Relaxed surfaces of TiPdSn (F-43m)

Miller indices refer to the conventional cell with roughly a = 6.2 Å. A slab's termination, or an adsorbate's site, needn't be the most stable one. Unless it was free, the lattice is the bulk crystal's, which may come from another functional.

A (110) slab with NH3 added as an adsorbate (H3NPd8Sn8Ti8), relaxed in RPBE with the first 12 atoms held:
28
Lattice="4.4277 6.2618 0 -4.4277 6.2618 0 0 0 21.3416" pbc="T T F"
Sn 0 3.3 5.862
Sn 0 9.562 5.862
Pd -2.214 7.809 6.189
Pd 2.214 7.809 6.189
Ti 0 0.013 6.293
Ti 0 6.275 6.293
Ti -2.214 9.334 8.236
Ti 2.214 9.334 8.236
Pd 0 4.655 8.32
Sn -2.214 6.198 8.346
Sn 2.214 6.198 8.346
Pd 0 10.917 8.32
Sn 0.023 3.062 10.495
Pd -2.215 7.775 10.526
Pd 2.213 7.8 10.508
Sn -0.026 9.324 10.496
Ti 0.01 6.211 10.589
Ti -0.012 12.472 10.59
Ti -2.217 3.196 12.499
Pd 0.043 4.675 12.64
Pd -0.051 10.933 12.644
Ti 2.21 3.171 12.688
Sn -2.217 6.284 12.853
Sn 2.212 6.48 12.974
N -2.261 9.267 14.935
H 1.335 2.491 15.24
H -1.445 8.752 15.278
H 2.157 3.931 15.374
